Relaxed structures from a DFT study of As on Si's site at the coherent twin boundary on (111) in SiC (F-43m)

They can include metastable forms and reference structures, such as a clean host or a free molecule. Learned potentials proposed many of the starting structures, and made any amorphous part.

A guest at one site (AsC168Si167, charge +1), relaxed in r2SCAN:
336
Lattice="9.2414 -5.3355 0 0 10.671 0 0 0 35.2273" pbc="T T T"
C 4.62 -2.667 1.877
C 7.701 -2.667 1.877
C 0 0 1.876
C 3.081 0 1.877
C 6.161 0 1.878
C 1.541 2.668 1.877
C 4.622 2.668 1.877
C 7.702 2.667 1.877
C 0 5.335 1.877
C 3.081 5.336 1.878
C 6.161 5.336 1.877
C 1.541 8.003 1.877
Si 6.16 -3.556 2.494
Si 1.542 -0.89 2.491
Si 4.621 -0.889 2.497
Si 7.701 -0.889 2.497
Si 0 1.78 2.491
Si 3.082 1.78 2.494
Si 6.161 1.778 2.497
Si 1.541 4.447 2.497
Si 4.621 4.447 2.497
Si 7.7 4.446 2.491
Si 0 7.112 2.494
Si 3.081 7.114 2.497
C 6.158 -3.555 4.392
C 1.541 -0.89 4.391
C 4.621 -0.889 4.393
C 7.701 -0.89 4.393
C 0 1.779 4.391
C 3.084 1.78 4.392
C 6.161 1.779 4.393
C 1.54 4.446 4.393
C 4.621 4.447 4.393
C 7.701 4.446 4.391
C 0 7.111 4.392
C 3.08 7.114 4.393
Si 7.696 -4.443 4.986
Si 3.084 -1.78 5.014
Si 6.161 -1.776 5.014
Si 1.545 0.892 4.986
Si 4.623 0.888 5.014
Si 7.699 0.888 5.014
Si 0 3.561 5.014
Si 3.081 3.56 5.014
Si 6.158 3.555 5.014
Si 1.542 6.223 5.014
Si 4.619 6.224 5.014
Si 0 8.887 4.986
C 7.668 -4.427 6.893
C 3.081 -1.779 6.909
C 6.158 -1.778 6.907
C 1.573 0.909 6.893
C 4.622 0.891 6.907
C 7.702 0.887 6.906
C 0 3.558 6.909
C 3.083 3.558 6.906
C 6.16 3.557 6.909
C 1.539 6.222 6.907
C 4.619 6.227 6.907
C 0 8.854 6.893
Si 4.622 -2.669 7.546
As 0 0 7.541
Si 6.161 0 7.545
Si 4.619 2.667 7.546
Si 0 5.338 7.546
Si 3.08 5.336 7.545
Si 7.696 -2.64 7.551
Si 3.107 -0.01 7.551
Si 7.679 2.65 7.551
Si 1.545 2.696 7.551
Si 6.134 5.326 7.551
Si 1.562 7.985 7.551
C 4.62 -2.667 9.436
C 7.701 -2.666 9.436
C 3.081 0 9.436
C 6.16 0 9.435
C 1.54 2.669 9.436
C 4.621 2.668 9.436
C 7.699 2.667 9.436
C 0 5.335 9.436
C 3.08 5.336 9.435
C 6.159 5.335 9.436
C 1.541 8.003 9.436
C -0.001 0 9.476
Si 7.677 -4.432 10.083
Si 3.083 -1.78 10.073
Si 6.157 -1.776 10.071
Si 1.563 0.903 10.083
Si 4.625 0.891 10.071
Si 7.7 0.885 10.071
Si -0.001 3.56 10.073
Si 3.084 3.56 10.071
Si 6.158 3.556 10.073
Si 1.54 6.22 10.071
Si 4.616 6.227 10.071
Si -0.001 8.866 10.083
C 6.16 -1.778 11.95
C 4.62 0.89 11.95
C 7.7 0.89 11.95
C 3.08 3.558 11.95
C 1.54 6.225 11.95
C 4.62 6.225 11.95
C 7.701 -4.446 11.953
C 3.08 -1.778 11.951
C 1.539 0.89 11.953
C -0.001 3.558 11.951
C 6.16 3.557 11.951
C -0.001 8.893 11.953
Si 6.157 -3.555 12.588
Si 1.542 -0.89 12.588
Si 4.62 -0.888 12.586
Si 7.7 -0.889 12.586
Si -0.001 1.782 12.588
Si 3.083 1.781 12.588
Si 6.16 1.778 12.586
Si 1.54 4.447 12.586
Si 4.62 4.447 12.586
Si 7.698 4.445 12.588
Si -0.001 7.111 12.588
Si 3.08 7.114 12.586
C 6.16 -3.556 14.466
C 1.54 -0.889 14.465
C 4.62 -0.889 14.465
C 7.7 -0.889 14.465
C -0.001 1.779 14.465
C 3.08 1.779 14.466
C 6.16 1.779 14.465
C 1.54 4.447 14.465
C 4.62 4.447 14.465
C 7.701 4.447 14.466
C -0.001 7.115 14.466
C 3.08 7.115 14.465
Si 4.62 -2.667 15.1
Si 7.7 -2.667 15.1
Si -0.001 0.001 15.1
Si 3.08 0.001 15.1
Si 6.16 0.001 15.1
Si 1.54 2.669 15.1
Si 4.62 2.669 15.1
Si 7.7 2.668 15.1
Si -0.001 5.336 15.1
Si 3.08 5.336 15.1
Si 6.16 5.336 15.1
Si 1.54 8.004 15.1
C 4.62 -2.667 16.98
C 7.701 -2.667 16.98
C -0.001 0.001 16.98
C 3.08 0.001 16.98
C 6.16 0.001 16.98
C 1.54 2.669 16.98
C 4.62 2.669 16.98
C 7.701 2.669 16.98
C -0.001 5.336 16.98
C 3.08 5.336 16.98
C 6.16 5.336 16.98
C 1.54 8.004 16.98
Si 7.701 -4.445 17.612
Si 3.08 -1.778 17.612
Si 6.16 -1.778 17.612
Si 1.54 0.89 17.612
Si 4.62 0.89 17.612
Si 7.701 0.89 17.612
Si -0.001 3.558 17.612
Si 3.08 3.558 17.612
Si 6.16 3.558 17.612
Si 1.54 6.226 17.612
Si 4.62 6.226 17.612
Si -0.001 8.893 17.612
C 7.701 -4.445 19.494
C 3.08 -1.778 19.494
C 6.161 -1.778 19.494
C 1.54 0.89 19.494
C 4.62 0.89 19.494
C 7.701 0.89 19.494
C 0 3.558 19.494
C 3.08 3.558 19.494
C 6.161 3.558 19.494
C 1.54 6.226 19.494
C 4.62 6.226 19.494
C 0 8.893 19.494
Si 6.161 -3.556 20.125
Si 1.54 -0.888 20.125
Si 4.62 -0.888 20.125
Si 7.701 -0.888 20.125
Si 0 1.779 20.125
Si 3.08 1.779 20.125
Si 6.161 1.779 20.125
Si 1.54 4.447 20.125
Si 4.62 4.447 20.125
Si 7.701 4.447 20.125
Si 0 7.115 20.125
Si 3.08 7.115 20.125
C 6.161 -3.556 22.009
C 1.54 -0.888 22.009
C 4.621 -0.888 22.009
C 7.701 -0.888 22.009
C 0 1.779 22.009
C 3.08 1.779 22.009
C 6.161 1.779 22.009
C 1.54 4.447 22.009
C 4.621 4.447 22.009
C 7.701 4.447 22.009
C 0 7.115 22.009
C 3.08 7.115 22.009
Si 4.621 -2.667 22.637
Si 7.701 -2.667 22.637
Si 0 0.001 22.637
Si 3.08 0.001 22.637
Si 6.161 0.001 22.637
Si 1.54 2.669 22.637
Si 4.621 2.669 22.637
Si 7.701 2.669 22.637
Si 0 5.336 22.637
Si 3.08 5.336 22.637
Si 6.161 5.336 22.637
Si 1.54 8.004 22.637
C 4.621 -2.667 24.522
C 7.701 -2.667 24.522
C 0 0.001 24.522
C 3.081 0.001 24.522
C 6.161 0.001 24.522
C 1.54 2.669 24.522
C 4.621 2.669 24.522
C 7.701 2.669 24.522
C 0 5.336 24.522
C 3.081 5.336 24.522
C 6.161 5.336 24.522
C 1.54 8.004 24.522
Si 7.701 -4.445 25.154
Si 3.081 -1.778 25.154
Si 6.161 -1.778 25.154
Si 1.54 0.89 25.154
Si 4.621 0.89 25.154
Si 7.701 0.89 25.154
Si 0 3.558 25.154
Si 3.081 3.558 25.154
Si 6.161 3.558 25.154
Si 1.54 6.226 25.154
Si 4.621 6.226 25.154
Si 0 8.893 25.154
C 7.702 -4.446 27.047
C 3.081 -1.778 27.047
C 6.161 -1.778 27.047
C 1.541 0.89 27.047
C 4.621 0.89 27.047
C 7.702 0.89 27.047
C 0 3.558 27.047
C 3.081 3.558 27.047
C 6.161 3.558 27.047
C 1.541 6.225 27.047
C 4.621 6.225 27.047
C 0 8.893 27.047
Si 4.621 -2.667 27.67
Si 7.702 -2.667 27.67
Si 0 0.001 27.67
Si 3.081 0.001 27.67
Si 6.161 0.001 27.67
Si 1.541 2.668 27.67
Si 4.621 2.668 27.67
Si 7.702 2.668 27.67
Si 0 5.336 27.67
Si 3.081 5.336 27.67
Si 6.161 5.336 27.67
Si 1.541 8.004 27.67
C 4.621 -2.667 29.559
C 7.702 -2.667 29.559
C 0 0.001 29.559
C 3.081 0.001 29.559
C 6.161 0.001 29.559
C 1.541 2.668 29.559
C 4.621 2.668 29.559
C 7.702 2.668 29.559
C 0 5.336 29.559
C 3.081 5.336 29.559
C 6.161 5.336 29.559
C 1.541 8.004 29.559
Si 6.161 -3.556 30.183
Si 1.541 -0.889 30.183
Si 4.621 -0.889 30.183
Si 7.702 -0.889 30.183
Si 0.001 1.779 30.183
Si 3.081 1.779 30.183
Si 6.161 1.779 30.183
Si 1.541 4.447 30.183
Si 4.621 4.447 30.183
Si 7.702 4.447 30.183
Si 0.001 7.114 30.183
Si 3.081 7.115 30.183
C 6.161 -3.557 32.074
C 1.541 -0.889 32.074
C 4.621 -0.889 32.074
C 7.702 -0.889 32.074
C 0.001 1.779 32.074
C 3.081 1.779 32.074
C 6.162 1.779 32.074
C 1.541 4.447 32.074
C 4.621 4.447 32.074
C 7.702 4.447 32.074
C 0.001 7.114 32.074
C 3.081 7.114 32.074
Si 7.702 -4.446 32.696
Si 3.081 -1.778 32.696
Si 6.161 -1.778 32.696
Si 1.541 0.89 32.696
Si 4.621 0.89 32.696
Si 7.702 0.89 32.696
Si 0.001 3.557 32.696
Si 3.081 3.557 32.696
Si 6.161 3.557 32.696
Si 1.541 6.225 32.696
Si 4.621 6.225 32.696
Si 0.001 8.893 32.696
C 7.701 -4.446 34.589
C 3.081 -1.778 34.589
C 6.161 -1.778 34.589
C 1.541 0.89 34.589
C 4.621 0.89 34.589
C 7.702 0.889 34.589
C 0 3.557 34.589
C 3.081 3.557 34.589
C 6.162 3.557 34.589
C 1.541 6.225 34.589
C 4.621 6.225 34.589
C 0.001 8.893 34.589
Si 4.621 -2.667 35.209
Si 7.701 -2.667 35.209
Si 0.001 0 35.208
Si 3.081 0 35.209
Si 6.161 0 35.21
Si 1.541 2.668 35.209
Si 4.621 2.668 35.209
Si 7.702 2.668 35.209
Si 0.001 5.336 35.209
Si 3.081 5.336 35.21
Si 6.161 5.336 35.209
Si 1.541 8.003 35.209

A guest at one site (AsC168Si167, charge +1), relaxed in r2SCAN:
336
Lattice="9.2414 -5.3355 0 0 10.671 0 0 0 35.2273" pbc="T T T"
C 4.62 -2.668 1.877
C 7.701 -2.668 1.878
C 0 0 1.878
C 3.08 0 1.877
C 6.161 0 1.877
C 1.54 2.668 1.877
C 4.62 2.668 1.878
C 7.701 2.668 1.877
C 0 5.335 1.877
C 3.08 5.335 1.877
C 6.161 5.336 1.877
C 1.54 8.003 1.878
Si 6.16 -3.557 2.497
Si 1.54 -0.889 2.497
Si 4.621 -0.889 2.497
Si 7.701 -0.889 2.497
Si 0 1.778 2.497
Si 3.08 1.778 2.497
Si 6.161 1.779 2.497
Si 1.54 4.447 2.497
Si 4.621 4.446 2.497
Si 7.701 4.446 2.497
Si 0 7.114 2.497
Si 3.08 7.114 2.497
C 6.16 -3.557 4.392
C 1.54 -0.89 4.394
C 4.621 -0.889 4.392
C 7.7 -0.889 4.392
C 0 1.778 4.394
C 3.08 1.778 4.394
C 6.161 1.779 4.392
C 1.54 4.446 4.392
C 4.621 4.446 4.392
C 7.701 4.446 4.392
C 0 7.113 4.392
C 3.08 7.113 4.392
Si 6.161 -1.779 5.012
Si 9.24 -1.777 5.009
Si 1.54 0.889 5.007
Si 4.622 0.889 5.009
Si 7.701 0.889 5.012
Si 3.081 3.559 5.009
Si 6.16 3.557 5.012
Si 9.24 3.555 5.009
Si 1.54 6.225 5.012
Si 4.62 6.225 5.012
Si 7.699 6.225 5.009
Si 3.081 8.89 5.009
C 6.161 -1.779 6.907
C 9.239 -1.777 6.906
C 1.54 0.889 6.914
C 4.623 0.89 6.906
C 7.701 0.889 6.907
C 3.082 3.559 6.906
C 6.16 3.557 6.907
C 9.24 3.555 6.906
C 1.54 6.225 6.907
C 4.62 6.225 6.907
C 7.698 6.225 6.906
C 3.081 8.89 6.906
Si 4.623 -2.669 7.533
Si 7.699 -2.667 7.533
Si 3.087 -0.004 7.508
Si 6.163 -0.001 7.533
Si 1.54 2.676 7.508
Si 4.622 2.668 7.533
Si 7.698 2.666 7.533
Si -0.001 5.338 7.533
Si 3.08 5.338 7.533
Si 6.158 5.334 7.533
Si 9.234 5.331 7.508
Si 1.54 8.002 7.533
C 4.622 -2.668 9.431
C 7.7 -2.667 9.433
C 3.11 -0.017 9.422
C 6.162 -0.001 9.431
C 1.54 2.702 9.422
C 4.621 2.668 9.433
C 7.699 2.668 9.431
C 0 5.337 9.431
C 3.079 5.337 9.431
C 6.159 5.334 9.431
C 9.211 5.318 9.422
C 1.54 8.002 9.433
Si 6.158 -1.777 10.064
Si 9.218 -1.761 10.07
As 1.54 0.889 10.068
Si 4.647 0.9 10.07
Si 7.701 0.889 10.063
Si 9.237 3.528 10.07
Si 3.103 3.574 10.07
Si 6.163 3.559 10.064
Si 1.54 6.222 10.064
Si 4.62 6.225 10.063
Si 7.674 6.236 10.07
Si 3.084 8.864 10.07
C 7.699 -4.446 11.949
C 6.159 -1.778 11.948
C 9.24 -1.778 11.949
C 4.621 0.89 11.949
C 7.701 0.889 11.947
C 3.081 3.558 11.949
C 6.161 3.558 11.948
C 1.54 6.224 11.948
C 4.62 6.225 11.947
C -0.001 8.891 11.949
C 3.08 8.891 11.949
C 1.54 0.889 11.992
Si 6.156 -3.554 12.586
Si 9.217 -3.543 12.599
Si 4.622 -0.89 12.586
Si 7.696 -0.886 12.586
Si 3.104 1.793 12.599
Si 6.165 1.781 12.586
Si 1.54 4.449 12.586
Si 4.625 4.449 12.586
Si 7.698 4.445 12.586
Si -0.001 7.109 12.586
Si 3.08 7.109 12.586
Si 1.54 9.754 12.599
C 6.16 -3.556 14.465
C 1.54 -0.889 14.469
C 4.62 -0.889 14.465
C 7.7 -0.889 14.465
C 0 1.779 14.469
C 3.08 1.779 14.469
C 6.161 1.779 14.465
C 1.54 4.447 14.465
C 4.621 4.447 14.465
C 7.701 4.447 14.465
C 0 7.114 14.465
C 3.08 7.114 14.465
Si 4.62 -2.668 15.101
Si 7.697 -2.665 15.103
Si 3.083 -0.001 15.103
Si 6.161 0.001 15.101
Si 1.54 2.671 15.103
Si 4.624 2.67 15.103
Si 7.701 2.668 15.101
Si -0.001 5.336 15.101
Si 3.08 5.336 15.101
Si 6.16 5.336 15.101
Si 9.238 5.335 15.103
Si 1.54 8 15.103
C 4.62 -2.667 16.98
C 7.701 -2.667 16.981
C 0 0.001 16.98
C 3.08 0.001 16.98
C 6.161 0.001 16.98
C 1.54 2.668 16.98
C 4.621 2.668 16.981
C 7.701 2.668 16.98
C 0 5.336 16.98
C 3.08 5.336 16.98
C 6.161 5.336 16.98
C 1.54 8.004 16.981
Si 7.7 -4.446 17.615
Si 3.08 -1.778 17.615
Si 6.16 -1.778 17.614
Si 1.54 0.89 17.615
Si 4.621 0.89 17.615
Si 7.701 0.89 17.614
Si 0 3.558 17.615
Si 3.08 3.558 17.615
Si 6.161 3.558 17.615
Si 1.54 6.225 17.614
Si 4.62 6.225 17.614
Si -0.001 8.893 17.615
C 7.701 -4.445 19.495
C 3.08 -1.778 19.495
C 6.161 -1.778 19.495
C 1.54 0.89 19.495
C 4.621 0.89 19.495
C 7.701 0.89 19.495
C 0 3.558 19.495
C 3.08 3.558 19.495
C 6.161 3.558 19.495
C 1.54 6.226 19.495
C 4.621 6.226 19.495
C 0 8.893 19.495
Si 6.161 -3.556 20.127
Si 1.54 -0.888 20.127
Si 4.621 -0.888 20.127
Si 7.701 -0.888 20.127
Si 0 1.779 20.127
Si 3.08 1.779 20.127
Si 6.161 1.779 20.127
Si 1.54 4.447 20.127
Si 4.621 4.447 20.127
Si 7.701 4.447 20.127
Si 0 7.115 20.127
Si 3.08 7.115 20.127
C 6.161 -3.556 22.009
C 1.54 -0.888 22.009
C 4.621 -0.888 22.009
C 7.701 -0.888 22.009
C 0 1.779 22.009
C 3.08 1.779 22.009
C 6.161 1.779 22.009
C 1.54 4.447 22.009
C 4.621 4.447 22.009
C 7.701 4.447 22.009
C 0 7.115 22.009
C 3.08 7.115 22.009
Si 4.621 -2.667 22.64
Si 7.701 -2.667 22.64
Si 0 0.001 22.64
Si 3.08 0.001 22.64
Si 6.161 0.001 22.64
Si 1.54 2.669 22.64
Si 4.621 2.669 22.64
Si 7.701 2.669 22.64
Si 0 5.336 22.64
Si 3.08 5.336 22.64
Si 6.161 5.336 22.64
Si 1.54 8.004 22.64
C 4.621 -2.667 24.523
C 7.701 -2.667 24.523
C 0 0.001 24.523
C 3.081 0.001 24.523
C 6.161 0.001 24.523
C 1.54 2.669 24.523
C 4.621 2.669 24.523
C 7.701 2.669 24.523
C 0 5.336 24.523
C 3.081 5.336 24.523
C 6.161 5.336 24.523
C 1.54 8.004 24.523
Si 7.701 -4.445 25.156
Si 3.081 -1.778 25.156
Si 6.161 -1.778 25.156
Si 1.54 0.89 25.156
Si 4.621 0.89 25.156
Si 7.701 0.89 25.156
Si 0 3.558 25.156
Si 3.081 3.558 25.156
Si 6.161 3.558 25.156
Si 1.54 6.226 25.156
Si 4.621 6.226 25.156
Si 0 8.893 25.156
C 7.701 -4.446 27.047
C 3.081 -1.778 27.047
C 6.161 -1.778 27.047
C 1.54 0.89 27.047
C 4.621 0.89 27.047
C 7.701 0.89 27.047
C 0 3.558 27.047
C 3.081 3.558 27.047
C 6.161 3.558 27.047
C 1.54 6.225 27.047
C 4.621 6.225 27.047
C 0 8.893 27.047
Si 4.621 -2.667 27.673
Si 7.701 -2.667 27.673
Si 0 0.001 27.673
Si 3.081 0.001 27.673
Si 6.161 0.001 27.673
Si 1.54 2.668 27.673
Si 4.621 2.668 27.673
Si 7.701 2.668 27.673
Si 0 5.336 27.673
Si 3.081 5.336 27.673
Si 6.161 5.336 27.673
Si 1.54 8.004 27.673
C 4.621 -2.667 29.56
C 7.701 -2.667 29.56
C 0 0 29.56
C 3.081 0 29.56
C 6.161 0.001 29.56
C 1.54 2.668 29.56
C 4.621 2.668 29.56
C 7.701 2.668 29.56
C 0 5.336 29.56
C 3.081 5.336 29.56
C 6.161 5.336 29.56
C 1.54 8.004 29.56
Si 6.161 -3.557 30.185
Si 1.54 -0.889 30.185
Si 4.621 -0.889 30.185
Si 7.701 -0.889 30.185
Si 0 1.779 30.185
Si 3.081 1.779 30.185
Si 6.161 1.779 30.185
Si 1.54 4.447 30.185
Si 4.621 4.447 30.185
Si 7.701 4.447 30.185
Si 0 7.115 30.185
Si 3.081 7.115 30.185
C 6.161 -3.557 32.075
C 1.54 -0.889 32.075
C 4.621 -0.889 32.075
C 7.701 -0.889 32.075
C 0 1.779 32.075
C 3.08 1.779 32.075
C 6.161 1.779 32.075
C 1.54 4.447 32.075
C 4.621 4.447 32.075
C 7.701 4.447 32.075
C 0 7.114 32.075
C 3.08 7.114 32.075
Si 7.701 -4.446 32.698
Si 3.08 -1.778 32.698
Si 6.161 -1.778 32.698
Si 1.54 0.89 32.698
Si 4.621 0.89 32.698
Si 7.701 0.89 32.698
Si 0 3.557 32.698
Si 3.08 3.557 32.698
Si 6.161 3.557 32.698
Si 1.54 6.225 32.698
Si 4.621 6.225 32.698
Si 0 8.893 32.698
C 7.701 -4.446 34.59
C 3.08 -1.778 34.59
C 6.161 -1.778 34.59
C 1.54 0.889 34.59
C 4.621 0.889 34.59
C 7.701 0.889 34.589
C 0 3.557 34.59
C 3.08 3.557 34.59
C 6.161 3.557 34.59
C 1.54 6.225 34.59
C 4.621 6.225 34.589
C 0 8.893 34.59
Si 4.621 -2.668 35.211
Si 7.701 -2.668 35.211
Si 0 0 35.211
Si 3.08 0 35.211
Si 6.161 0 35.211
Si 1.54 2.668 35.211
Si 4.621 2.668 35.211
Si 7.701 2.668 35.211
Si 0 5.336 35.211
Si 3.08 5.336 35.211
Si 6.161 5.336 35.211
Si 1.54 8.004 35.211

A guest at one site (AsC168Si167, charge +1), relaxed in r2SCAN:
336
Lattice="9.2414 -5.3355 0 0 10.671 0 0 0 35.2273" pbc="T T T"
C 4.621 -2.667 1.877
C 7.698 -2.666 1.877
C -0.001 0 1.876
C 3.081 0 1.876
C 6.161 0.001 1.877
C 1.54 2.669 1.876
C 4.624 2.67 1.877
C 7.701 2.668 1.877
C 0 5.336 1.877
C 3.081 5.336 1.877
C 6.161 5.336 1.877
C 1.54 8 1.877
Si 9.236 -3.554 2.471
Si 4.624 -0.891 2.499
Si 7.701 -0.886 2.499
Si 3.085 1.782 2.471
Si 6.163 1.778 2.499
Si 9.239 1.777 2.499
Si 4.621 4.449 2.499
Si 7.698 4.445 2.499
Si 1.54 4.451 2.499
Si 3.083 7.113 2.499
Si 6.159 7.113 2.499
Si 1.54 9.776 2.471
C 6.159 -3.555 4.392
C 9.208 -3.537 4.38
C 4.622 -0.89 4.393
C 7.699 -0.888 4.392
C 3.114 1.798 4.38
C 6.163 1.78 4.392
C 1.54 4.448 4.393
C 4.623 4.447 4.392
C 7.7 4.446 4.393
C 0 7.112 4.392
C 3.08 7.112 4.392
C 1.54 9.744 4.38
Si 6.163 -1.78 5.026
Si 9.237 -1.749 5.031
As 1.54 0.89 5.023
Si 4.648 0.879 5.031
Si 7.701 0.89 5.025
Si 9.218 3.539 5.031
Si 3.085 3.586 5.031
Si 6.158 3.556 5.026
Si 1.54 6.228 5.026
Si 4.621 6.225 5.025
Si 7.674 6.214 5.031
Si 3.103 8.875 5.031
C 7.7 -4.446 6.91
C 3.081 -1.779 6.91
C 6.162 -1.779 6.909
C 1.54 0.89 6.949
C 4.621 0.889 6.91
C 7.701 0.89 6.909
C 0 3.559 6.91
C 3.081 3.558 6.91
C 6.16 3.557 6.91
C 1.54 6.226 6.909
C 4.621 6.225 6.909
C -0.001 8.892 6.91
Si 4.625 -2.67 7.551
Si 7.699 -2.666 7.551
Si 3.103 -0.013 7.563
Si 6.165 -0.002 7.551
Si 1.54 2.695 7.563
Si 4.623 2.669 7.551
Si 7.697 2.665 7.551
Si -0.001 5.341 7.551
Si 3.081 5.341 7.551
Si 6.156 5.334 7.551
Si 9.218 5.323 7.563
Si 1.54 8.001 7.551
C 4.62 -2.667 9.436
C 7.701 -2.667 9.436
C 0 0.001 9.439
C 3.08 0 9.439
C 6.161 0.001 9.436
C 1.54 2.668 9.439
C 4.62 2.668 9.436
C 7.701 2.668 9.436
C 0 5.336 9.436
C 3.08 5.336 9.436
C 6.161 5.336 9.436
C 1.54 8.004 9.436
Si 7.698 -4.444 10.072
Si 6.16 -1.778 10.07
Si 9.238 -1.776 10.072
Si 1.54 0.89 10.073
Si 4.623 0.891 10.072
Si 7.701 0.89 10.071
Si 3.083 3.559 10.072
Si 6.161 3.558 10.071
Si 1.54 6.225 10.071
Si 4.62 6.225 10.071
Si 0 8.89 10.072
Si 3.08 8.89 10.072
C 7.701 -4.446 11.95
C 3.08 -1.778 11.95
C 6.161 -1.778 11.949
C 1.54 0.89 11.95
C 4.621 0.89 11.95
C 7.701 0.89 11.949
C 0 3.558 11.95
C 3.08 3.558 11.95
C 6.161 3.557 11.949
C 1.54 6.225 11.949
C 4.62 6.225 11.949
C 0 8.893 11.95
Si 6.16 -3.556 12.584
Si 1.54 -0.889 12.584
Si 4.621 -0.889 12.584
Si 7.701 -0.889 12.584
Si -0.001 1.779 12.584
Si 3.081 1.779 12.584
Si 6.161 1.779 12.584
Si 1.54 4.447 12.584
Si 4.621 4.447 12.584
Si 7.701 4.447 12.584
Si 0 7.114 12.584
Si 3.08 7.114 12.584
C 6.161 -3.557 14.464
C 1.54 -0.889 14.464
C 4.62 -0.889 14.464
C 7.701 -0.889 14.464
C 0 1.779 14.464
C 3.08 1.779 14.464
C 6.161 1.779 14.464
C 1.54 4.447 14.464
C 4.62 4.447 14.464
C 7.701 4.447 14.464
C 0 7.115 14.464
C 3.08 7.115 14.464
Si 4.62 -2.667 15.097
Si 7.701 -2.667 15.097
Si 0 0 15.097
Si 3.08 0 15.097
Si 6.161 0 15.097
Si 1.54 2.668 15.097
Si 4.62 2.668 15.097
Si 7.701 2.668 15.097
Si 0 5.336 15.097
Si 3.08 5.336 15.097
Si 6.161 5.336 15.097
Si 1.54 8.004 15.097
C 4.62 -2.667 16.979
C 7.701 -2.667 16.979
C 0 0.001 16.979
C 3.08 0.001 16.979
C 6.161 0 16.979
C 1.54 2.668 16.979
C 4.62 2.668 16.979
C 7.701 2.668 16.979
C 0 5.336 16.979
C 3.08 5.336 16.979
C 6.161 5.336 16.979
C 1.54 8.004 16.979
Si 7.701 -4.446 17.609
Si 3.08 -1.778 17.609
Si 6.161 -1.778 17.609
Si 1.54 0.89 17.609
Si 4.62 0.89 17.609
Si 7.701 0.89 17.609
Si 0 3.558 17.609
Si 3.08 3.558 17.609
Si 6.161 3.558 17.609
Si 1.54 6.225 17.609
Si 4.62 6.225 17.609
Si 0 8.893 17.609
C 7.701 -4.446 19.493
C 3.08 -1.778 19.493
C 6.161 -1.778 19.493
C 1.54 0.89 19.493
C 4.621 0.89 19.493
C 7.701 0.89 19.493
C 0 3.558 19.493
C 3.08 3.558 19.493
C 6.161 3.558 19.493
C 1.54 6.225 19.493
C 4.621 6.225 19.493
C 0 8.893 19.493
Si 6.161 -3.557 20.122
Si 1.54 -0.889 20.122
Si 4.621 -0.889 20.122
Si 7.701 -0.889 20.122
Si 0 1.779 20.122
Si 3.08 1.779 20.122
Si 6.161 1.779 20.122
Si 1.54 4.447 20.122
Si 4.621 4.447 20.122
Si 7.701 4.447 20.122
Si 0 7.115 20.122
Si 3.08 7.115 20.122
C 6.161 -3.557 22.008
C 1.54 -0.889 22.008
C 4.621 -0.889 22.008
C 7.701 -0.889 22.008
C 0 1.779 22.008
C 3.08 1.779 22.008
C 6.161 1.779 22.008
C 1.54 4.447 22.008
C 4.621 4.447 22.008
C 7.701 4.447 22.008
C 0 7.115 22.008
C 3.08 7.115 22.008
Si 4.621 -2.667 22.634
Si 7.701 -2.667 22.634
Si 0 0 22.634
Si 3.08 0 22.634
Si 6.161 0 22.634
Si 1.54 2.668 22.634
Si 4.621 2.668 22.634
Si 7.701 2.668 22.634
Si 0 5.336 22.634
Si 3.08 5.336 22.634
Si 6.161 5.336 22.634
Si 1.54 8.004 22.634
C 4.621 -2.667 24.521
C 7.701 -2.667 24.521
C 0 0 24.521
C 3.081 0 24.521
C 6.161 0 24.521
C 1.54 2.668 24.521
C 4.621 2.668 24.521
C 7.701 2.668 24.521
C 0 5.336 24.521
C 3.081 5.336 24.521
C 6.161 5.336 24.521
C 1.54 8.004 24.521
Si 7.701 -4.446 25.151
Si 3.081 -1.778 25.151
Si 6.161 -1.778 25.151
Si 1.54 0.89 25.151
Si 4.621 0.89 25.151
Si 7.701 0.89 25.151
Si 0 3.557 25.151
Si 3.081 3.557 25.151
Si 6.161 3.557 25.151
Si 1.54 6.225 25.151
Si 4.621 6.225 25.151
Si 0 8.893 25.151
C 7.701 -4.446 27.046
C 3.081 -1.778 27.046
C 6.161 -1.778 27.046
C 1.54 0.89 27.046
C 4.621 0.89 27.046
C 7.701 0.89 27.046
C 0 3.557 27.046
C 3.081 3.557 27.046
C 6.161 3.557 27.046
C 1.54 6.225 27.046
C 4.621 6.225 27.046
C 0 8.893 27.046
Si 4.621 -2.667 27.667
Si 7.701 -2.667 27.667
Si 0 0 27.667
Si 3.081 0 27.667
Si 6.161 0 27.667
Si 1.54 2.668 27.667
Si 4.621 2.668 27.667
Si 7.701 2.668 27.667
Si 0 5.336 27.667
Si 3.081 5.336 27.667
Si 6.161 5.336 27.667
Si 1.54 8.004 27.667
C 4.621 -2.668 29.558
C 7.701 -2.667 29.558
C 0 0 29.558
C 3.081 0 29.558
C 6.161 0 29.558
C 1.54 2.668 29.558
C 4.621 2.668 29.558
C 7.701 2.668 29.558
C 0 5.336 29.558
C 3.081 5.336 29.558
C 6.161 5.336 29.558
C 1.54 8.003 29.558
Si 6.161 -3.557 30.18
Si 1.54 -0.889 30.18
Si 4.621 -0.889 30.18
Si 7.701 -0.889 30.18
Si 0 1.779 30.18
Si 3.081 1.779 30.18
Si 6.161 1.779 30.18
Si 1.54 4.447 30.18
Si 4.621 4.447 30.18
Si 7.701 4.447 30.18
Si 0 7.114 30.18
Si 3.081 7.114 30.18
C 6.161 -3.557 32.074
C 1.54 -0.889 32.073
C 4.621 -0.889 32.073
C 7.701 -0.889 32.074
C 0 1.779 32.073
C 3.081 1.779 32.073
C 6.161 1.779 32.074
C 1.54 4.446 32.073
C 4.621 4.447 32.074
C 7.701 4.447 32.073
C 0 7.114 32.074
C 3.081 7.114 32.074
Si 7.701 -4.446 32.693
Si 3.081 -1.779 32.693
Si 6.161 -1.778 32.694
Si 1.54 0.89 32.692
Si 4.621 0.89 32.693
Si 7.701 0.89 32.694
Si 0 3.558 32.693
Si 3.081 3.558 32.693
Si 6.161 3.557 32.694
Si 1.54 6.225 32.694
Si 4.621 6.225 32.694
Si 0 8.892 32.693
C 7.701 -4.446 34.589
C 3.081 -1.779 34.589
C 6.16 -1.778 34.589
C 1.54 0.89 34.588
C 4.621 0.89 34.589
C 7.701 0.89 34.589
C 0 3.558 34.589
C 3.081 3.558 34.589
C 6.162 3.558 34.589
C 1.54 6.224 34.589
C 4.621 6.225 34.589
C 0 8.892 34.589
Si 4.621 -2.668 35.209
Si 7.7 -2.667 35.205
Si -0.001 0 35.203
Si 3.082 0 35.203
Si 6.162 0 35.209
Si 1.54 2.669 35.203
Si 4.622 2.669 35.206
Si 7.701 2.668 35.209
Si 0 5.336 35.209
Si 3.081 5.336 35.209
Si 6.161 5.336 35.209
Si 1.54 8.002 35.206
